Relaxed structures: Fm-3m LaMg3(111) on P42/mnm MgF2(101)

2 cells of LaMg3(111) on 2 of MgF2(101), with [10-1] along [10-1]; the film is strained by +4.0% and +0.3% in the plane and −0.7% along its normal. The learned potential PET-MAD placed the film on the substrate, for up to three pairs of terminations. DFT then relaxed up to 6 Å on each side of the interface, with the rest of the substrate held and the rest of the film rigid, and the same atoms of each slab alone.

The interface (64 F, 6 La and 50 Mg atoms), relaxed in r2SCAN+rVV10:
120
Lattice="0 5.495 0 -9.1727 0 0 0 0 48" pbc="T T F"
F -8.264 2.258 7.422
F -3.678 2.258 7.422
F -7.792 5.004 7.42
F -3.205 5.004 7.42
Mg -9.043 0.723 8.21
Mg -4.457 0.723 8.21
Mg -7.01 3.471 8.209
Mg -2.424 3.471 8.209
F -5.986 1.837 8.875
F -1.399 1.837 8.875
F -5.483 4.585 8.877
F -0.896 4.585 8.877
F -8.271 0.598 9.999
F -3.684 0.598 9.999
F -7.782 3.345 9.999
F -3.196 3.345 9.999
Mg -6.859 1.75 10.71
Mg -2.273 1.75 10.71
Mg -4.607 4.497 10.71
Mg -0.021 4.497 10.71
F -5.982 0.156 11.475
F -1.395 0.156 11.475
F -5.484 2.903 11.475
F -0.897 2.903 11.475
F -7.784 1.682 12.485
F -3.198 1.682 12.485
F -8.268 4.429 12.485
F -3.682 4.429 12.485
Mg -6.88 0.093 13.25
Mg -2.293 0.093 13.25
Mg -4.586 2.84 13.25
Mg 0 2.84 13.25
F -5.491 1.252 14.014
F -0.905 1.252 14.014
F -5.975 3.999 14.014
F -1.388 3.999 14.014
F -7.784 0.015 15.011
F -3.198 0.015 15.011
F -8.268 2.762 15.011
F -3.682 2.762 15.011
Mg -4.586 1.173 15.776
Mg 0 1.173 15.776
Mg -6.88 3.921 15.776
Mg -2.293 3.921 15.776
F -5.975 2.332 16.54
F -1.388 2.332 16.54
F -5.491 5.08 16.54
F -0.905 5.08 16.54
F -8.268 1.095 17.537
F -3.682 1.095 17.537
F -7.784 3.842 17.537
F -3.198 3.842 17.537
Mg -6.88 2.254 18.302
Mg -2.293 2.254 18.302
Mg -4.586 5.001 18.302
Mg 0 5.001 18.302
F -5.975 0.665 19.067
F -1.388 0.665 19.067
F -5.491 3.413 19.067
F -0.905 3.413 19.067
F -7.784 2.175 20.063
F -3.198 2.175 20.063
F -8.268 4.923 20.063
F -3.682 4.923 20.063
Mg -6.88 0.587 20.828
Mg -2.293 0.587 20.828
Mg -4.586 3.334 20.828
Mg 0 3.334 20.828
F -5.472 1.731 21.605
F -0.924 1.76 21.6
F -5.969 4.502 21.59
F -1.394 4.488 21.616
F -7.801 0.533 22.584
F -3.193 0.491 22.621
F -3.666 3.247 22.604
F -8.277 3.269 22.6
Mg -6.877 4.455 23.328
Mg -4.54 1.657 23.396
Mg -0.049 1.693 23.361
Mg -2.311 4.393 23.43
F -5.943 2.863 24.042
F -0.901 0.075 24.102
F -5.523 0.114 24.189
F -1.409 2.824 24.227
F -8.232 1.564 25.093
F -7.8 4.306 25.084
F -3.683 1.585 25.223
F -3.251 4.341 25.234
Mg -6.852 2.724 25.727
Mg -9.138 5.47 25.827
Mg -4.663 5.492 26.017
Mg -2.31 2.74 26.122
F -1.26 1.17 26.631
F -5.654 3.934 26.649
F -5.944 1.333 26.684
F -0.963 4.064 26.677
La -5.644 2.659 28.845
La -1.51 5.396 28.77
Mg -7.519 5.395 29.787
Mg -2.741 2.656 29.98
Mg -8.888 2.646 30.924
Mg -4.367 5.405 30.96
Mg -1.305 5.398 32.039
Mg -5.893 2.648 32.102
La -2.806 2.651 33.104
La -7.394 5.394 33.062
Mg -8.886 2.649 34.205
Mg -4.299 5.397 34.205
Mg -5.86 2.648 35.308
Mg -1.274 5.395 35.308
Mg -2.812 2.651 36.307
Mg -7.398 5.398 36.307
La -8.887 2.653 37.457
La -4.3 5.401 37.457
Mg -5.801 2.648 38.962
Mg -1.214 5.395 38.962
Mg -2.732 2.645 39.302
Mg -7.319 5.393 39.302
Mg -8.841 2.646 40.542
Mg -4.254 5.393 40.542

The strained slab of Fm-3m LaMg3(111) alone (6 La and 18 Mg atoms), relaxed in r2SCAN+rVV10:
24
Lattice="0 5.495 0 -9.1727 0 0 0 0 25.6" pbc="T T F"
La -5.946 2.652 6.938
La -1.376 5.402 6.936
Mg -2.866 2.653 7.969
Mg -7.459 5.398 7.959
Mg -8.98 2.656 8.972
Mg -4.396 5.404 8.973
Mg -5.949 2.662 10.141
Mg -1.363 5.408 10.138
La -2.849 2.661 11.168
La -7.436 5.409 11.165
Mg -8.924 2.662 12.263
Mg -4.337 5.41 12.263
Mg -5.898 2.661 13.366
Mg -1.312 5.408 13.366
Mg -2.85 2.664 14.366
Mg -7.436 5.411 14.366
La -8.925 2.666 15.516
La -4.338 5.414 15.516
Mg -5.839 2.661 17.02
Mg -1.252 5.408 17.02
Mg -2.77 2.658 17.36
Mg -7.357 5.406 17.36
Mg -8.879 2.658 18.601
Mg -4.292 5.406 18.601

The interface (64 F, 6 La and 50 Mg atoms), relaxed in r2SCAN+rVV10:
120
Lattice="0 5.495 0 -9.1727 0 0 0 0 46.08" pbc="T T F"
F -8.264 2.258 7.07
F -3.678 2.258 7.07
F -7.792 5.004 7.068
F -3.205 5.004 7.068
Mg -9.043 0.723 7.857
Mg -4.457 0.723 7.857
Mg -7.01 3.471 7.856
Mg -2.424 3.471 7.856
F -5.986 1.837 8.523
F -1.399 1.837 8.523
F -5.483 4.585 8.524
F -0.896 4.585 8.524
F -8.271 0.598 9.647
F -3.684 0.598 9.647
F -7.782 3.345 9.647
F -3.196 3.345 9.647
Mg -6.859 1.75 10.357
Mg -2.273 1.75 10.357
Mg -4.607 4.497 10.357
Mg -0.021 4.497 10.357
F -5.982 0.156 11.122
F -1.395 0.156 11.122
F -5.484 2.903 11.122
F -0.897 2.903 11.122
F -7.784 1.682 12.132
F -3.198 1.682 12.132
F -8.268 4.429 12.132
F -3.682 4.429 12.132
Mg -6.88 0.093 12.897
Mg -2.293 0.093 12.897
Mg -4.586 2.84 12.897
Mg 0 2.84 12.897
F -5.491 1.252 13.662
F -0.905 1.252 13.662
F -5.975 3.999 13.662
F -1.388 3.999 13.662
F -7.784 0.015 14.658
F -3.198 0.015 14.658
F -8.268 2.762 14.658
F -3.682 2.762 14.658
Mg -4.586 1.173 15.423
Mg 0 1.173 15.423
Mg -6.88 3.921 15.423
Mg -2.293 3.921 15.423
F -5.975 2.332 16.188
F -1.388 2.332 16.188
F -5.491 5.08 16.188
F -0.905 5.08 16.188
F -8.268 1.095 17.184
F -3.682 1.095 17.184
F -7.784 3.842 17.184
F -3.198 3.842 17.184
Mg -6.88 2.254 17.949
Mg -2.293 2.254 17.949
Mg -4.586 5.001 17.949
Mg 0 5.001 17.949
F -5.975 0.665 18.714
F -1.388 0.665 18.714
F -5.491 3.413 18.714
F -0.905 3.413 18.714
F -7.784 2.175 19.711
F -3.198 2.175 19.711
F -8.268 4.923 19.711
F -3.682 4.923 19.711
Mg -6.88 0.587 20.475
Mg -2.293 0.587 20.475
Mg -4.586 3.334 20.475
Mg 0 3.334 20.475
F -0.9 1.745 21.242
F -1.389 4.494 21.248
F -5.504 1.756 21.257
F -5.964 4.501 21.254
F -3.212 0.51 22.237
F -8.25 3.264 22.243
F -7.773 0.515 22.255
F -3.691 3.261 22.253
Mg -9.167 1.684 23.008
Mg -4.603 1.668 23.027
Mg -6.856 4.418 23.028
Mg -2.298 4.426 23.018
F -5.485 0.081 23.837
F -0.904 0.102 23.778
F -5.968 2.837 23.849
F -1.389 2.84 23.77
F -8.249 1.621 24.788
F -3.642 1.572 24.75
F -3.211 4.33 24.799
F -7.772 4.372 24.786
Mg -9.158 0.042 25.541
Mg -2.291 2.74 25.555
Mg -6.932 2.773 25.624
Mg -4.53 5.494 25.615
F -0.911 3.958 26.238
F -1.319 1.24 26.303
F -5.882 1.263 26.378
F -5.526 3.944 26.435
Mg -4.69 2.256 27.829
Mg -0.121 4.06 28.086
La -1.711 1.374 28.799
La -6.289 4.946 28.766
Mg -7.747 2.119 29.872
Mg -3.171 4.218 29.853
Mg -4.787 1.785 31.005
Mg -0.182 4.63 31.079
Mg -6.311 4.581 32.038
Mg -1.729 1.862 32.059
La -7.807 1.848 33.138
La -3.22 4.596 33.138
Mg -4.716 1.848 34.174
Mg -0.13 4.596 34.174
Mg -1.68 1.842 35.289
Mg -6.266 4.59 35.289
Mg -7.815 1.846 36.282
Mg -3.228 4.594 36.282
La -4.713 1.85 37.462
La -0.126 4.597 37.462
Mg -1.613 1.846 38.581
Mg -6.2 4.593 38.581
Mg -7.713 1.844 39.19
Mg -3.127 4.592 39.19

The strained slab of Fm-3m LaMg3(111) alone (6 La and 18 Mg atoms), relaxed in r2SCAN+rVV10:
24
Lattice="0 5.495 0 -9.1727 0 0 0 0 25.6" pbc="T T F"
Mg -4.809 1.864 7.045
Mg -0.222 4.636 7.044
La -1.694 1.887 8.024
La -6.281 4.613 8.024
Mg -7.756 1.866 9.01
Mg -3.169 4.633 9.01
Mg -4.73 1.878 10.195
Mg -0.143 4.62 10.195
Mg -1.678 1.874 11.26
Mg -6.265 4.623 11.261
La -7.751 1.874 12.312
La -3.165 4.622 12.312
Mg -4.661 1.874 13.348
Mg -0.074 4.622 13.348
Mg -1.625 1.868 14.463
Mg -6.211 4.615 14.463
Mg -7.76 1.872 15.456
Mg -3.173 4.62 15.456
La -4.657 1.875 16.635
La -0.071 4.623 16.635
Mg -1.558 1.871 17.754
Mg -6.144 4.619 17.754
Mg -7.658 1.87 18.364
Mg -3.072 4.617 18.364

The interface (64 F, 6 La and 50 Mg atoms), relaxed in r2SCAN+rVV10:
120
Lattice="0 5.495 0 -9.1727 0 0 0 0 46.08" pbc="T T F"
F -8.264 2.258 6.724
F -3.678 2.258 6.724
F -7.792 5.004 6.722
F -3.205 5.004 6.722
Mg -9.043 0.723 7.512
Mg -4.457 0.723 7.512
Mg -7.01 3.471 7.511
Mg -2.424 3.471 7.511
F -5.986 1.837 8.177
F -1.399 1.837 8.177
F -5.483 4.585 8.179
F -0.896 4.585 8.179
F -8.271 0.598 9.302
F -3.684 0.598 9.302
F -7.782 3.345 9.302
F -3.196 3.345 9.302
Mg -6.859 1.75 10.012
Mg -2.273 1.75 10.012
Mg -4.607 4.497 10.012
Mg -0.021 4.497 10.012
F -5.982 0.156 10.777
F -1.395 0.156 10.777
F -5.484 2.903 10.777
F -0.897 2.903 10.777
F -7.784 1.682 11.787
F -3.198 1.682 11.787
F -8.268 4.429 11.787
F -3.682 4.429 11.787
Mg -6.88 0.093 12.552
Mg -2.293 0.093 12.552
Mg -4.586 2.84 12.552
Mg 0 2.84 12.552
F -5.491 1.252 13.316
F -0.905 1.252 13.316
F -5.975 3.999 13.316
F -1.388 3.999 13.316
F -7.784 0.015 14.313
F -3.198 0.015 14.313
F -8.268 2.762 14.313
F -3.682 2.762 14.313
Mg -4.586 1.173 15.078
Mg 0 1.173 15.078
Mg -6.88 3.921 15.078
Mg -2.293 3.921 15.078
F -5.975 2.332 15.842
F -1.388 2.332 15.842
F -5.491 5.08 15.842
F -0.905 5.08 15.842
F -8.268 1.095 16.839
F -3.682 1.095 16.839
F -7.784 3.842 16.839
F -3.198 3.842 16.839
Mg -6.88 2.254 17.604
Mg -2.293 2.254 17.604
Mg -4.586 5.001 17.604
Mg 0 5.001 17.604
F -5.975 0.665 18.369
F -1.388 0.665 18.369
F -5.491 3.413 18.369
F -0.905 3.413 18.369
F -7.784 2.175 19.365
F -3.198 2.175 19.365
F -8.268 4.923 19.365
F -3.682 4.923 19.365
Mg -6.88 0.587 20.13
Mg -2.293 0.587 20.13
Mg -4.586 3.334 20.13
Mg 0 3.334 20.13
F -5.48 1.736 20.91
F -0.917 1.76 20.903
F -5.962 4.506 20.899
F -1.399 4.48 20.909
F -7.783 0.537 21.901
F -3.205 0.482 21.907
F -3.669 3.236 21.904
F -8.264 3.281 21.9
Mg -6.855 4.451 22.647
Mg -4.547 1.649 22.703
Mg -0.025 1.711 22.658
Mg -2.317 4.385 22.716
F -0.905 0.091 23.355
F -5.952 2.848 23.371
F -5.51 0.105 23.513
F -1.372 2.842 23.534
F -8.226 1.557 24.417
F -7.795 4.308 24.409
F -3.645 1.58 24.489
F -3.221 4.343 24.511
Mg -6.853 2.724 25.078
Mg -0.01 5.46 25.058
Mg -4.601 0.003 25.34
Mg -2.292 2.736 25.436
F -1.247 1.127 25.952
F -5.889 1.358 26.018
F -5.634 3.94 25.969
F -0.92 4.077 25.999
Mg -5.267 2.667 27.589
Mg -1.537 5.359 27.6
Mg -2.645 2.646 28.89
Mg -7.267 5.376 28.94
Mg -8.774 2.631 29.256
Mg -4.196 5.402 29.421
La -5.796 2.658 30.835
La -1.025 5.391 30.831
Mg -2.643 2.647 31.887
Mg -7.171 5.406 31.948
Mg -8.731 2.65 32.976
Mg -4.145 5.398 32.976
Mg -5.707 2.651 34.08
Mg -1.12 5.398 34.08
La -2.608 2.653 35.08
La -7.194 5.4 35.08
Mg -8.678 2.651 36.126
Mg -4.092 5.399 36.126
Mg -5.647 2.647 37.285
Mg -1.06 5.394 37.285
Mg -2.604 2.648 38.242
Mg -7.191 5.395 38.242
La -8.686 2.647 39.297
La -4.1 5.394 39.297

The strained slab of Fm-3m LaMg3(111) alone (6 La and 18 Mg atoms), relaxed in r2SCAN+rVV10:
24
Lattice="0 5.495 0 -9.1727 0 0 0 0 25.6" pbc="T T F"
Mg -5.709 2.667 7.037
Mg -1.123 5.413 7.037
Mg -2.62 2.666 8.191
Mg -7.206 5.414 8.191
Mg -8.736 2.667 8.567
Mg -4.15 5.414 8.567
La -5.649 2.668 10.075
La -1.062 5.416 10.075
Mg -2.547 2.669 11.206
Mg -7.133 5.416 11.206
Mg -8.671 2.668 12.263
Mg -4.085 5.416 12.263
Mg -5.646 2.668 13.367
Mg -1.06 5.416 13.367
La -2.547 2.671 14.367
La -7.134 5.418 14.367
Mg -8.618 2.669 15.413
Mg -4.032 5.417 15.413
Mg -5.586 2.665 16.572
Mg -1 5.412 16.572
Mg -2.544 2.666 17.529
Mg -7.13 5.413 17.529
La -8.626 2.665 18.583
La -4.04 5.412 18.583
